Relaxed structures from a DFT study of an O vacancy in amorphous In-Ga-Zn oxide (In:Ga:Zn = 2:1:1)

They can include metastable forms and reference structures, such as a clean host or a free molecule. Learned potentials proposed many of the starting structures, and made any amorphous part.

A periodic cell (Ga18In36O98Zn18, charge +2), relaxed in r2SCAN:
170
Lattice="12.9428 0 0 0 12.9428 0 0 0 12.9428" pbc="T T T"
O 3.236 5.941 0.062
O 9.218 3.926 0.177
O 1.955 2.616 0.309
O 6.911 9.071 0.361
O 2.348 12.436 0.502
O 10.118 0.965 0.598
In 12.347 9.35 0.564
O 10.061 8.719 0.815
Zn 5.405 10.218 0.848
In 3.53 1.187 0.857
O 12.338 2.916 0.9
In 5.022 5 0.927
Zn 7.09 7.261 0.866
In 1.3 6.464 1.01
Zn 8.538 9.944 0.953
O 3.6 9.562 1.291
O 11.253 11.294 1.265
O 5.988 11.923 1.435
In 7.112 2.085 1.947
Ga 8.795 4.566 1.901
O 5.502 6.872 1.949
O 12.524 7.662 1.941
Zn 2.522 11.178 1.944
Zn 9.391 12.39 1.891
Ga 0.95 2.862 2.034
O 6.79 4.227 2.017
O 5.028 1.999 2.06
O 10.807 5.133 2.077
O 8.362 6.401 2.119
O 0.754 10.286 2.106
In 10.842 2.09 2.151
In 10.357 7.203 2.248
O 1.024 4.729 2.31
O 3.854 4.702 2.64
Ga 12.316 11.569 2.739
O 9.022 2.921 2.807
O 8.403 10.693 2.795
O 7.802 0.352 2.873
O 2.374 1.964 2.859
O 2.309 7.102 2.851
In 4.183 8.225 2.92
Ga 6.729 11.633 3.093
O 10.62 0.344 3.372
Zn 12.154 4.63 3.404
In 0.932 8.648 3.358
O 0.429 12.905 3.371
O 12.448 2.695 3.475
Ga 2.313 5.315 3.503
In 6.413 5.802 3.543
O 5.453 9.857 3.519
O 3.198 12.148 3.464
In 4.247 3.011 3.735
O 11.588 10.436 4
Ga 2.121 0.548 4.085
O 10.124 7.787 4.26
In 9.548 10.019 4.434
In 8.886 1.02 4.562
O 5.02 7.146 4.561
O 2.761 9.239 4.649
O 0 5.732 4.695
In 12.177 0.991 4.847
O 6.064 12.118 4.797
O 7.987 5.489 4.909
In 4.13 10.961 4.923
O 5.49 4.39 4.964
O 7.25 2.248 5.138
O 2.658 4.441 5.061
Zn 6.121 8.673 5.073
O 0.141 8.528 5.187
O 3.972 1.677 5.292
Zn 11.641 7.183 5.253
Zn 5.802 1.004 5.531
Zn 8.664 7.19 5.543
O 7.925 9.138 5.464
O 8.864 11.984 5.481
O 1.241 1.259 5.638
O 10.438 1.717 5.802
Ga 7.168 4.003 5.759
Ga 12.389 10.219 5.769
In 4.184 5.799 6.1
O 12.338 12.091 6.099
Ga 2.091 8.624 6.312
Ga 0.639 5.648 6.425
O 10.63 9.864 6.434
O 2.955 11.971 6.396
In 2.517 2.787 6.519
O 2.178 6.751 6.506
O 5.431 9.975 6.487
In 7.184 11.155 6.535
Zn 10.369 11.864 6.722
Zn 1.104 12.54 6.994
O 12.093 6.634 7.077
O 5.485 7.061 7.164
O 0.783 9.755 7.16
O 5.865 0.086 7.367
O 7.12 4.487 7.52
O 8.936 7.453 7.458
Ga 9.959 1.801 7.579
O 0.98 4.199 7.556
O 3.795 4.258 7.591
Ga 3.995 12.806 7.665
O 3.211 8.95 7.843
Ga 5.022 8.74 7.856
Ga 9.522 9.185 7.864
O 8.156 1.897 7.964
Zn 12.709 8.198 7.981
O 2.876 1.348 8.078
O 8.54 10.731 8.136
O 10.348 0.099 8.182
O 10.437 3.4 8.306
In 7.159 6.627 8.457
Zn 5.479 3.929 8.551
Zn 2.391 4.96 8.726
Ga 6.802 0.99 8.779
Zn 8.531 3.794 8.823
Zn 10.503 6.529 8.841
O 12.932 1.708 8.894
O 10.944 8.57 8.904
O 0.717 11.959 8.886
In 2.119 10.352 8.975
O 3.945 11.571 8.997
O 6.358 8.605 9.098
In 12.266 3.736 9.242
O 5.521 2.176 9.387
Ga 1.739 1.467 9.519
O 8.827 5.71 9.514
In 11.884 0.048 9.604
O 0.803 8.636 9.64
Zn 9.021 12.139 9.618
O 5.859 5.456 9.705
O 12.15 5.779 9.68
O 7.26 12.841 10.198
In 12.076 9.75 10.314
O 10.734 11.256 10.35
O 1.433 3.154 10.444
O 2.52 5.857 10.356
O 7.899 3.308 10.711
O 10.058 0.658 10.757
O 2.306 0.442 10.907
In 0.499 6.888 10.886
O 8.535 8.491 10.938
In 4.121 12.197 10.934
In 4.627 6.199 11.121
In 6.584 9.153 11.101
O 2.546 10.702 11.152
O 11.394 3.273 11.256
In 5.983 2.488 11.395
O 4.642 8.227 11.375
In 8.2 5.263 11.484
O 12.69 0.272 11.699
O 11.709 8.226 11.702
O 5.609 10.924 11.772
In 9.331 2.176 11.895
In 2.438 4.265 11.934
Ga 1.297 12.068 11.918
In 0.148 2.24 12.011
Ga 9.893 7.999 11.976
O 12.922 10.72 12.033
O 4.583 3.883 12.064
O 4.903 0.758 12.162
O 9.896 6.22 12.312
In 3.016 9.026 12.272
In 10.776 12.239 12.329
O 0.376 5.338 12.42
O 6.484 5.977 12.437
In 6.896 12.521 12.452
O 1.254 8.077 12.614
O 7.369 1.64 12.837
In 11.287 4.724 12.83
O 8.746 11.618 12.927

A periodic cell (Ga18In36O98Zn18, charge +2), relaxed in HSE06:
170
Lattice="12.9428 0 0 0 12.9428 0 0 0 12.9428" pbc="T T T"
O 8.751 11.636 0.001
O 3.237 5.91 0.056
O 9.231 3.927 0.161
O 1.96 2.613 0.305
O 6.915 9.067 0.381
O 2.37 12.437 0.5
O 10.121 0.979 0.6
In 12.358 9.348 0.57
In 3.537 1.197 0.83
O 10.059 8.704 0.838
O 12.345 2.91 0.896
In 5.033 4.996 0.906
Zn 7.086 7.25 0.866
Zn 5.415 10.217 0.863
In 1.299 6.457 1.001
Zn 8.542 9.953 0.96
O 11.274 11.291 1.247
O 3.605 9.553 1.284
O 6.007 11.92 1.436
In 7.114 2.097 1.927
Ga 8.802 4.574 1.876
O 5.502 6.851 1.95
O 12.542 7.67 1.937
Zn 2.526 11.171 1.938
Zn 9.39 12.414 1.897
Ga 0.951 2.864 2.026
O 6.789 4.225 1.994
O 5.033 1.969 2.057
In 10.839 2.106 2.145
O 10.825 5.147 2.054
O 8.379 6.393 2.103
O 0.757 10.268 2.128
O 1.042 4.729 2.313
In 10.366 7.2 2.262
O 3.884 4.666 2.619
Ga 12.321 11.543 2.731
O 2.371 1.961 2.85
O 9.024 2.941 2.781
O 2.325 7.091 2.835
O 8.405 10.723 2.803
O 7.796 0.389 2.883
In 4.192 8.211 2.912
Ga 6.749 11.681 3.093
O 0.397 12.909 3.349
O 10.595 0.385 3.374
Zn 12.163 4.626 3.399
In 0.954 8.625 3.363
O 12.444 2.692 3.461
Ga 2.363 5.299 3.467
In 6.397 5.775 3.534
O 5.408 9.84 3.53
O 3.162 12.131 3.483
In 4.258 2.985 3.72
Ga 2.082 0.541 4.049
O 11.552 10.465 4.005
O 10.114 7.796 4.255
In 9.534 10.029 4.437
O 5.016 7.125 4.549
In 8.889 1.029 4.574
O 12.882 5.724 4.722
O 2.752 9.226 4.667
In 12.17 0.994 4.834
O 6.06 12.11 4.794
O 5.488 4.38 4.949
O 7.959 5.503 4.904
In 4.12 10.957 4.922
O 2.661 4.465 5.049
Zn 6.092 8.679 5.074
O 7.271 2.25 5.164
O 0.118 8.546 5.162
O 3.998 1.713 5.306
Zn 11.631 7.194 5.264
O 7.909 9.151 5.439
Zn 5.814 1.003 5.547
Zn 8.651 7.202 5.536
O 8.853 11.995 5.489
O 1.243 1.264 5.609
O 10.446 1.69 5.819
Ga 7.161 4.01 5.754
Ga 12.376 10.221 5.758
In 4.179 5.799 6.089
O 12.346 12.092 6.08
Ga 2.093 8.626 6.33
Ga 0.621 5.656 6.427
O 10.623 9.873 6.437
O 2.971 11.971 6.399
In 2.523 2.792 6.501
O 2.164 6.755 6.52
O 5.433 9.977 6.5
In 7.186 11.141 6.524
Zn 10.376 11.88 6.713
Zn 1.113 12.535 6.974
O 12.089 6.651 7.093
O 5.469 7.068 7.155
O 0.775 9.748 7.151
O 5.86 0.09 7.378
O 0.98 4.202 7.545
O 7.115 4.484 7.515
O 8.901 7.473 7.455
Ga 9.97 1.793 7.595
O 3.792 4.263 7.57
Ga 3.992 12.813 7.672
Ga 5.016 8.741 7.863
O 3.206 8.965 7.859
Ga 9.515 9.188 7.861
O 8.172 1.886 7.985
Zn 12.692 8.221 7.989
O 2.861 1.355 8.068
O 8.528 10.728 8.128
O 10.37 0.093 8.195
O 10.445 3.394 8.312
Zn 5.469 3.93 8.546
In 7.137 6.624 8.452
Zn 2.391 4.976 8.702
Ga 6.807 0.987 8.783
Zn 8.53 3.793 8.818
O 12.928 1.712 8.937
Zn 10.503 6.533 8.859
O 10.925 8.579 8.918
O 0.726 11.969 8.873
In 2.109 10.363 8.983
O 3.929 11.589 9.008
O 6.326 8.579 9.126
In 12.26 3.732 9.255
O 5.538 2.18 9.392
Ga 1.743 1.461 9.524
O 8.806 5.721 9.506
In 11.899 0.041 9.618
Zn 9.037 12.14 9.62
O 5.828 5.468 9.692
O 12.162 5.772 9.686
O 0.784 8.645 9.653
O 7.277 12.847 10.202
In 12.063 9.737 10.344
O 2.523 5.844 10.353
O 10.761 11.267 10.375
O 1.443 3.135 10.467
O 7.901 3.312 10.721
O 10.075 0.666 10.772
O 2.309 0.421 10.9
In 0.508 6.882 10.884
In 4.123 12.182 10.942
O 8.534 8.528 10.989
In 4.62 6.204 11.115
In 6.578 9.14 11.12
O 2.561 10.692 11.153
O 11.41 3.276 11.262
In 5.987 2.479 11.391
O 4.644 8.214 11.417
In 8.202 5.26 11.474
O 12.7 0.266 11.715
O 11.705 8.229 11.728
O 5.626 10.925 11.768
In 9.327 2.175 11.895
In 2.451 4.251 11.928
Ga 1.307 12.063 11.925
In 0.146 2.234 12.011
Ga 9.889 7.995 12.002
O 0.016 10.697 12.039
O 4.904 0.75 12.149
O 4.592 3.861 12.071
O 9.901 6.207 12.269
In 3.015 9.027 12.275
In 10.773 12.258 12.34
O 0.372 5.345 12.421
O 6.49 5.972 12.419
In 6.903 12.515 12.447
O 1.274 8.054 12.601
O 7.365 1.633 12.829
In 11.292 4.728 12.818

A periodic cell (Ga18In36O98Zn18, charge +2), relaxed in r2SCAN:
170
Lattice="12.9428 0 0 0 12.9428 0 0 0 12.9428" pbc="T T T"
O 3.229 5.951 0.018
O 8.725 11.642 0.048
O 9.194 3.975 0.119
O 1.924 2.659 0.272
O 6.992 9.04 0.253
O 2.385 12.441 0.409
O 10.133 0.966 0.634
In 12.346 9.303 0.576
O 10.018 8.69 0.724
In 3.504 1.237 0.825
Zn 7.1 7.243 0.833
Zn 5.463 10.163 0.85
O 12.3 2.964 0.913
In 5.027 5.009 0.899
In 1.277 6.463 0.993
Zn 8.565 9.963 1.003
O 3.65 9.53 1.274
O 11.193 11.252 1.342
O 6.022 11.862 1.467
Zn 2.563 11.171 1.834
Ga 8.802 4.588 1.853
O 5.515 6.878 1.934
In 7.139 2.09 1.993
Ga 0.917 2.902 2.018
O 6.791 4.245 1.996
O 10.794 5.19 2.016
O 12.506 7.68 1.983
Zn 9.411 12.388 1.95
O 5.053 1.95 2.064
O 8.345 6.415 2.132
O 0.807 10.273 2.101
In 10.841 2.095 2.192
O 0.998 4.763 2.32
In 10.332 7.249 2.254
O 3.846 4.652 2.571
Ga 12.38 11.541 2.701
O 2.398 1.999 2.76
O 9.024 2.973 2.771
O 2.31 7.104 2.831
O 7.816 0.344 2.93
In 4.181 8.204 2.927
O 8.448 10.67 2.864
Ga 6.773 11.619 3.125
O 0.37 0.059 3.226
O 10.587 0.367 3.431
Zn 12.116 4.671 3.396
Ga 2.356 5.309 3.442
In 0.94 8.66 3.395
O 3.139 12.114 3.434
O 12.44 2.735 3.487
In 6.509 5.841 3.528
O 5.461 9.84 3.496
In 4.31 3.006 3.714
Ga 2.057 0.563 3.892
O 11.704 10.484 4.033
O 10.1 7.847 4.261
In 9.648 10.05 4.536
O 5.065 7.141 4.558
In 8.897 0.926 4.67
O 12.822 5.771 4.736
O 2.799 9.177 4.692
O 6.069 12.089 4.816
In 12.164 0.981 4.861
O 5.553 4.404 4.896
In 4.137 10.937 4.881
O 2.704 4.493 5.019
O 8.003 5.577 5.011
Zn 6.152 8.688 5.022
O 7.29 2.235 5.141
O 4.077 1.771 5.346
Zn 11.615 7.306 5.279
O 0.217 8.544 5.254
O 1.315 1.391 5.44
O 7.927 9.177 5.471
Zn 5.838 0.983 5.559
O 8.877 11.928 5.63
Ga 7.206 4.002 5.732
Zn 8.682 7.31 5.68
O 10.454 1.734 5.824
Ga 12.491 10.355 5.807
In 4.209 5.764 6.035
O 12.623 12.201 6.128
Ga 2.064 8.576 6.367
O 10.826 9.823 6.444
O 3.085 11.945 6.39
In 2.54 2.836 6.477
Ga 0.488 5.664 6.464
O 5.425 9.915 6.483
In 7.174 11.068 6.569
O 2.104 6.68 6.681
Zn 1.374 12.77 6.743
O 11.966 6.692 7.119
Zn 10.138 11.442 7.136
O 5.414 6.973 7.224
O 0.838 9.803 7.203
O 5.907 0.027 7.4
O 0.943 4.198 7.532
O 7.095 4.377 7.519
Ga 10 1.688 7.596
O 3.783 4.257 7.562
O 8.802 7.497 7.629
Ga 4.063 12.75 7.711
Zn 12.494 8.383 7.93
Ga 5.031 8.687 7.851
O 3.227 8.894 7.878
O 2.717 1.197 7.961
O 8.187 1.808 7.982
O 10.366 12.937 8.217
O 10.463 3.291 8.332
O 8.513 10.692 8.276
In 7.112 6.446 8.403
Zn 5.429 3.845 8.535
Zn 2.381 5.263 8.508
Ga 6.816 0.954 8.81
Zn 8.563 3.694 8.814
Zn 10.541 6.454 8.78
Ga 9.065 8.982 8.783
O 12.936 1.584 8.856
In 2.098 10.268 9.014
O 3.904 11.537 9.041
O 10.865 8.548 9.063
O 6.425 8.586 9.062
In 12.295 3.666 9.235
O 5.467 2.099 9.374
Ga 1.731 1.5 9.51
O 8.836 5.613 9.48
O 0.417 11.485 9.489
O 0.772 8.548 9.585
In 11.844 0.005 9.681
O 5.861 5.348 9.723
O 12.133 5.694 9.684
Zn 8.99 12.148 9.8
O 2.522 5.845 10.295
In 12.164 9.847 10.326
O 7.222 12.849 10.275
O 1.351 3.123 10.44
O 10.589 11.165 10.513
O 7.872 3.226 10.693
O 8.62 8.676 10.674
O 2.289 0.396 10.824
O 10.059 0.655 10.794
In 0.458 6.888 10.834
In 4.082 12.156 10.995
In 4.605 6.164 11.081
In 6.535 9.163 11.061
O 2.549 10.634 11.191
O 11.357 3.261 11.261
O 4.637 8.199 11.303
In 5.965 2.453 11.391
In 8.155 5.195 11.43
O 11.744 8.235 11.691
O 12.67 0.282 11.754
Ga 9.925 8.045 11.842
O 5.607 10.911 11.796
Ga 1.251 12.026 11.822
In 9.326 2.16 11.933
In 2.408 4.279 11.866
In 0.098 2.242 12.048
O 4.56 3.859 12.053
O 4.891 0.746 12.174
O 9.809 6.275 12.193
O 12.868 10.742 12.163
In 3.032 8.955 12.284
O 0.353 5.354 12.393
O 6.477 5.986 12.394
In 10.787 12.201 12.402
In 6.878 12.529 12.513
O 1.242 8.071 12.618
In 11.246 4.782 12.758
O 7.361 1.648 12.875

A periodic cell (Ga18In36O98Zn18, charge +2), relaxed in HSE06:
170
Lattice="12.9428 0 0 0 12.9428 0 0 0 12.9428" pbc="T T T"
O 3.229 5.915 0.013
O 9.208 3.979 0.104
O 8.723 11.658 0.062
O 1.928 2.657 0.261
O 6.994 9.037 0.26
O 2.404 12.444 0.412
O 10.131 0.98 0.639
In 12.355 9.301 0.579
O 10.008 8.675 0.735
In 3.51 1.248 0.804
Zn 7.091 7.233 0.828
O 12.308 2.955 0.909
In 5.034 4.999 0.884
Zn 5.468 10.165 0.858
In 1.281 6.453 0.983
Zn 8.567 9.973 1.008
O 3.653 9.524 1.27
O 11.207 11.25 1.325
O 6.041 11.858 1.468
Ga 8.811 4.594 1.832
Zn 2.562 11.167 1.836
O 5.514 6.855 1.932
In 7.144 2.098 1.973
Ga 0.919 2.905 2.005
O 6.792 4.241 1.977
O 10.806 5.204 1.999
O 12.518 7.689 1.978
Zn 9.41 12.407 1.957
O 5.059 1.934 2.057
O 8.352 6.407 2.122
O 0.806 10.261 2.123
In 10.839 2.107 2.189
O 1.013 4.763 2.32
In 10.335 7.248 2.259
O 3.863 4.623 2.555
O 2.396 1.993 2.74
O 9.025 2.987 2.744
Ga 12.378 11.525 2.699
O 2.325 7.096 2.815
O 7.812 0.378 2.943
In 4.191 8.187 2.917
O 8.45 10.696 2.872
Ga 6.791 11.66 3.126
O 0.348 0.06 3.208
O 10.57 0.4 3.433
Zn 12.125 4.669 3.394
Ga 2.389 5.3 3.418
In 0.963 8.64 3.392
O 3.11 12.103 3.449
O 12.436 2.733 3.474
In 6.512 5.821 3.514
O 5.421 9.822 3.502
In 4.323 2.989 3.698
Ga 2.032 0.563 3.86
O 11.666 10.515 4.037
O 10.095 7.854 4.253
O 5.074 7.119 4.542
In 9.639 10.053 4.539
In 8.901 0.929 4.686
O 2.795 9.161 4.708
In 12.164 0.979 4.849
O 12.786 5.768 4.754
O 6.062 12.08 4.811
O 5.563 4.393 4.875
In 4.128 10.931 4.872
O 2.715 4.523 5.013
O 7.988 5.582 5.006
Zn 6.129 8.692 5.022
O 7.311 2.232 5.174
O 0.205 8.571 5.228
O 4.094 1.807 5.348
Zn 11.617 7.322 5.278
O 1.323 1.405 5.413
O 7.916 9.181 5.449
Zn 5.842 0.981 5.568
O 8.856 11.933 5.637
Ga 7.207 4.005 5.731
Zn 8.672 7.317 5.681
O 10.466 1.702 5.841
Ga 12.482 10.363 5.798
In 4.231 5.753 6.019
O 12.656 12.203 6.091
Ga 2.059 8.578 6.379
O 10.822 9.838 6.44
O 3.109 11.954 6.38
In 2.545 2.85 6.461
Ga 0.468 5.669 6.471
O 5.428 9.913 6.495
In 7.172 11.051 6.561
O 2.078 6.687 6.701
Zn 1.401 12.782 6.703
O 11.954 6.705 7.124
Zn 10.108 11.442 7.146
O 5.405 6.978 7.212
O 0.827 9.791 7.203
O 5.9 0.033 7.411
O 0.943 4.2 7.521
O 3.783 4.266 7.541
O 7.09 4.381 7.515
Ga 10.015 1.679 7.614
O 8.758 7.512 7.635
Ga 4.059 12.754 7.715
Zn 12.477 8.393 7.94
Ga 5.021 8.684 7.855
O 3.22 8.906 7.889
O 2.711 1.208 7.954
O 8.206 1.799 8.006
O 10.384 12.929 8.236
O 10.475 3.285 8.337
O 8.499 10.68 8.276
In 7.093 6.444 8.405
Zn 5.419 3.851 8.534
Zn 2.385 5.297 8.478
Ga 6.82 0.954 8.813
Zn 8.566 3.693 8.812
Zn 10.546 6.451 8.799
Ga 9.051 8.975 8.798
O 12.929 1.582 8.896
In 2.08 10.264 9.022
O 3.872 11.554 9.047
O 6.385 8.568 9.092
O 10.849 8.55 9.08
In 12.297 3.661 9.246
O 5.487 2.108 9.381
Ga 1.733 1.495 9.511
O 8.822 5.617 9.475
O 0.399 11.464 9.489
O 0.756 8.548 9.601
O 5.83 5.368 9.711
O 12.152 5.687 9.681
In 11.854 12.938 9.703
Zn 9.006 12.158 9.813
O 2.53 5.83 10.291
In 12.162 9.848 10.35
O 7.237 12.856 10.277
O 1.358 3.108 10.453
O 10.603 11.175 10.548
O 7.874 3.234 10.708
O 8.609 8.679 10.69
O 2.285 0.381 10.818
O 10.076 0.665 10.813
In 0.458 6.885 10.836
In 4.079 12.147 10.997
In 4.595 6.169 11.081
In 6.523 9.154 11.077
O 2.56 10.63 11.192
O 11.375 3.265 11.267
In 5.97 2.446 11.39
In 8.165 5.196 11.424
O 4.637 8.187 11.356
O 11.741 8.246 11.707
O 12.677 0.275 11.774
O 5.616 10.915 11.788
Ga 1.261 12.026 11.839
In 9.323 2.162 11.936
In 2.42 4.266 11.854
Ga 9.923 8.046 11.851
In 0.098 2.236 12.046
O 4.57 3.838 12.06
O 4.89 0.74 12.161
O 9.822 6.268 12.161
O 12.907 10.721 12.173
In 3.024 8.964 12.29
O 0.346 5.364 12.394
O 6.484 5.974 12.381
In 10.781 12.221 12.416
In 6.879 12.524 12.509
O 1.259 8.05 12.612
In 11.252 4.784 12.75
O 7.357 1.64 12.868

A periodic cell (Ga18In36O98Zn18), relaxed in r2SCAN:
170
Lattice="12.9428 0 0 0 12.9428 0 0 0 12.9428" pbc="T T T"
O 4.439 3.181 0.011
O 8.745 11.622 0.029
O 9.165 4.003 0.144
O 1.802 2.63 0.17
O 6.993 8.886 0.178
In 12.422 9.274 0.493
O 2.401 12.505 0.505
O 10.066 0.97 0.62
O 9.998 8.708 0.695
Zn 5.498 10.076 0.775
In 3.608 1.338 0.855
O 12.209 2.972 0.851
In 1.331 6.387 0.918
Zn 7.005 7.132 0.884
Zn 8.499 9.927 0.933
In 4.935 4.944 1.122
O 3.676 9.505 1.274
O 11.233 11.268 1.281
O 6.07 11.768 1.422
O 12.429 7.615 1.824
Zn 2.578 11.118 1.843
Ga 0.887 2.894 1.896
Ga 8.734 4.556 1.905
Zn 9.407 12.358 1.933
In 7.066 2.055 2.035
O 10.725 5.172 2.067
O 5.486 6.872 2.09
O 0.818 10.185 2.094
In 10.802 2.104 2.158
O 6.748 4.205 2.225
O 0.982 4.725 2.226
O 8.307 6.391 2.207
In 10.303 7.254 2.213
O 5.06 1.724 2.419
Ga 12.444 11.496 2.617
O 2.367 2.021 2.698
O 8.986 2.921 2.793
O 3.725 4.737 2.777
O 2.224 7.1 2.81
O 8.446 10.625 2.824
O 7.811 0.302 2.926
In 4.089 8.172 3.012
Ga 6.763 11.581 3.101
O 0.353 0.042 3.185
Zn 12.134 4.685 3.316
O 10.564 0.377 3.404
O 12.417 2.731 3.435
O 5.471 9.824 3.449
O 3.111 12.105 3.429
In 0.699 8.545 3.505
Ga 2.097 5.335 3.613
In 6.485 5.838 3.688
Ga 2.036 0.573 3.807
In 4.236 3.05 3.821
O 11.688 10.539 3.999
O 10.156 7.822 4.262
In 9.615 10.052 4.507
In 8.875 0.938 4.637
O 0.275 5.634 4.588
O 2.844 9.208 4.628
O 5.063 7.157 4.721
In 12.15 1.006 4.794
In 4.161 10.968 4.841
O 6.069 12.076 4.79
Zn 6.195 8.723 4.941
O 2.692 4.397 5.102
O 5.506 4.406 5.055
Zn 11.914 7.487 5.059
O 7.937 5.571 5.248
O 7.301 2.238 5.277
O 1.309 1.363 5.387
O 4.083 1.743 5.43
Zn 5.839 0.953 5.52
O 7.951 9.148 5.487
O 8.834 11.932 5.606
Zn 8.802 7.311 5.688
Ga 12.421 10.502 5.735
O 10.435 1.724 5.795
Ga 7.115 3.975 5.917
O 12.587 12.284 6.141
In 4.174 5.753 6.181
Ga 2.283 8.607 6.296
Ga 0.649 5.672 6.411
O 2.213 6.753 6.427
O 5.398 9.896 6.38
O 10.809 9.865 6.365
O 3.073 11.889 6.404
In 2.501 2.788 6.482
In 7.159 11.026 6.636
O 0.728 9.542 6.736
Zn 1.384 12.761 6.724
O 12.112 6.741 6.824
Zn 10.147 11.517 7.069
O 5.936 12.891 7.389
O 0.902 4.189 7.517
O 5.312 6.931 7.549
Ga 9.974 1.684 7.562
O 3.691 4.188 7.646
O 8.84 7.529 7.649
O 6.867 4.336 7.74
Ga 4.075 12.735 7.688
O 2.679 1.141 7.939
Zn 12.52 8.324 7.856
Ga 5.058 8.771 7.858
O 3.229 8.989 7.853
O 8.177 1.786 8.058
O 10.419 0.03 8.205
O 10.421 3.3 8.243
O 8.638 10.778 8.222
In 7.202 6.425 8.364
Zn 5.224 3.631 8.68
Ga 6.819 0.851 8.845
Zn 10.498 6.515 8.826
Ga 9.082 9.06 8.757
O 0.003 1.663 8.946
Zn 8.537 3.617 8.896
Zn 2.29 4.823 8.854
O 6.506 9.175 8.854
O 10.903 8.584 8.961
O 3.917 11.532 9.029
In 12.214 3.736 9.142
In 2.133 10.294 9.07
O 0.37 11.436 9.146
O 5.407 1.849 9.435
O 8.926 5.496 9.397
Ga 1.771 1.499 9.518
O 12.188 5.798 9.474
O 0.788 8.59 9.484
In 11.894 0.024 9.671
Zn 9.058 12.169 9.787
In 12.188 9.87 10.248
O 1.577 3.203 10.303
O 6.652 6.735 10.337
O 7.295 12.76 10.283
O 2.427 5.92 10.357
O 4.667 4.233 10.503
O 10.678 11.252 10.489
O 8.713 8.827 10.627
O 7.734 3.314 10.744
O 2.314 0.366 10.805
O 10.067 0.745 10.796
In 0.51 6.872 10.785
In 6.544 8.995 10.929
In 4.149 12.109 10.98
In 4.71 6.237 11.082
O 11.363 3.386 11.154
O 4.515 8.263 11.161
O 2.542 10.688 11.21
In 8.03 5.346 11.378
In 5.818 2.525 11.462
O 11.743 8.28 11.609
O 12.703 0.348 11.734
In 2.784 4.094 11.798
Ga 9.924 8.102 11.827
O 5.65 10.81 11.764
In 0.063 2.374 11.938
In 9.201 2.187 11.958
Ga 1.305 12.124 11.957
O 9.724 6.327 12.145
O 12.939 10.772 12.092
O 4.94 0.631 12.181
In 3.023 8.999 12.292
O 0.194 5.435 12.369
In 10.795 12.265 12.389
In 6.884 12.488 12.476
O 6.332 5.678 12.646
O 1.269 8.048 12.578
In 11.17 4.83 12.766
O 7.301 1.647 12.906
O 3.298 5.823 12.932
